Relaxed structures from a DFT study of a free-standing (100) film of 4 cation layers cut from antipolar orthorhombic (Pbca) Hf0.5Zr0.5O2; indexed on a 10.0 × 5.2 × 5.1 Å cell, Hf and Zr in alternate planes, bare

They can include metastable forms, forms that only their symmetry keeps from distorting, and reference structures, such as a clean host or a free molecule. Many lattices were held, and may come from another functional. Learned potentials proposed many of the starting structures, and made any amorphous part.

A film (4 Hf, 16 O and 4 Zr atoms), relaxed in r2SCAN+rVV10:
24
Lattice="5.0634 0 0 0 5.2385 0 0 0 23.2" pbc="T T F"
O 2.066 3.463 6.994
O 4.606 4.469 7.004
Zr 3.731 2.979 7.942
Hf 1.193 4.913 8.034
O 2.497 1.208 8.802
O 5.047 1.411 8.808
O 0.039 3.904 9.417
O 2.559 3.947 9.418
Zr 3.806 0.242 10.249
Hf 1.282 2.383 10.242
O 0.664 0.661 11.193
O 3.176 1.985 11.174
O 0.664 3.28 12.006
O 3.176 4.604 12.026
Zr 3.806 2.862 12.95
Hf 1.282 5.003 12.958
O 0.039 1.285 13.782
O 2.559 1.328 13.782
O 2.497 3.828 14.398
O 5.047 4.03 14.392
Hf 1.193 2.295 15.165
Zr 3.731 0.36 15.258
O 2.067 0.845 16.206
O 4.607 1.85 16.196

A film (4 Hf, 16 O and 4 Zr atoms), relaxed in r2SCAN+rVV10:
24
Lattice="5.0634 0 0 0 5.2385 0 0 0 23.2" pbc="T T F"
O 2.066 3.47 6.977
O 4.606 4.477 6.987
Zr 3.731 2.986 7.924
Hf 1.193 4.92 8.018
O 2.497 1.213 8.787
O 5.047 1.418 8.791
O 0.039 3.911 9.401
O 2.558 3.951 9.4
Zr 3.804 0.248 10.234
Hf 1.28 2.388 10.225
O 0.659 0.669 11.181
O 3.172 1.991 11.162
O 0.65 3.282 11.986
O 3.163 4.614 12.005
Zr 3.799 2.868 12.938
Hf 1.268 5.004 12.947
O 2.465 1.333 13.761
O 5.01 1.287 13.77
O 0.038 3.917 14.397
O 2.551 3.944 14.388
Hf 1.309 2.304 15.158
Zr 3.842 0.356 15.253
O 0.396 0.888 16.223
O 2.918 1.813 16.208
